Relaxed structures from a DFT study of a free-standing 0.76 nm thick (110) film of Cu (Fm-3m); 6 atomic layers, with 5.5 N atoms/nm² adsorbed in an ordered layer on the top face

They can include metastable forms, forms that only their symmetry keeps from distorting, and reference structures, such as a clean host or a free molecule. Many lattices were held, and may come from another functional.

A film (12 Cu and 1 N atoms), relaxed in PBEsol:
13
Lattice="2.5284 3.5756 0 -2.5284 3.5756 0 0 0 21.3" pbc="T T F"
Cu -1.226 1.773 7.657
Cu -1.226 5.357 7.662
Cu -2.478 3.566 8.781
Cu 0.036 3.566 8.781
Cu -1.207 1.765 10.096
Cu -1.207 5.351 10.103
Cu -2.453 3.549 11.332
Cu 0.059 3.548 11.332
Cu -1.191 1.725 12.592
Cu -1.19 5.388 12.59
Cu -2.459 3.503 13.919
Cu 0.089 3.496 13.922
N -1.181 4.795 14.361

A film (12 Cu and 1 N atoms), relaxed in PBEsol:
13
Lattice="2.5284 3.5756 0 -2.5284 3.5756 0 0 0 21.3" pbc="T T F"
Cu -1.214 1.789 7.613
Cu -1.219 5.364 7.613
Cu -2.481 3.582 8.741
Cu 0.048 3.571 8.741
Cu -1.212 1.789 10.052
Cu -1.221 5.364 10.052
Cu -2.481 3.554 11.261
Cu 0.048 3.599 11.261
Cu -1.238 1.789 12.591
Cu -1.195 5.364 12.591
Cu -2.481 3.54 13.791
Cu 0.048 3.613 13.791
N 0.048 1.789 14.05

A film (12 Cu and 1 N atoms), relaxed in r2SCAN:
13
Lattice="2.5284 3.5756 0 -2.5284 3.5756 0 0 0 21.3" pbc="T T F"
Cu -1.216 1.789 7.597
Cu -1.217 5.364 7.597
Cu -2.481 3.583 8.731
Cu 0.048 3.57 8.731
Cu -1.212 1.789 10.047
Cu -1.221 5.364 10.047
Cu -2.481 3.553 11.263
Cu 0.048 3.6 11.263
Cu -1.236 1.789 12.595
Cu -1.197 5.364 12.595
Cu -2.481 3.532 13.81
Cu 0.048 3.621 13.81
N 0.048 1.789 14.065

A film (12 Cu and 1 N atoms), relaxed in r2SCAN:
13
Lattice="2.5284 3.5756 0 -2.5284 3.5756 0 0 0 21.3" pbc="T T F"
Cu -1.182 1.713 7.655
Cu -1.182 5.284 7.65
Cu -2.453 3.5 8.78
Cu 0.088 3.5 8.78
Cu -1.182 1.709 10.109
Cu -1.182 5.276 10.105
Cu -2.455 3.479 11.352
Cu 0.091 3.479 11.352
Cu -1.182 1.74 12.61
Cu -1.182 5.218 12.62
Cu 0.077 3.416 13.989
Cu 0.087 6.991 13.989
N 1.346 4.759 14.393
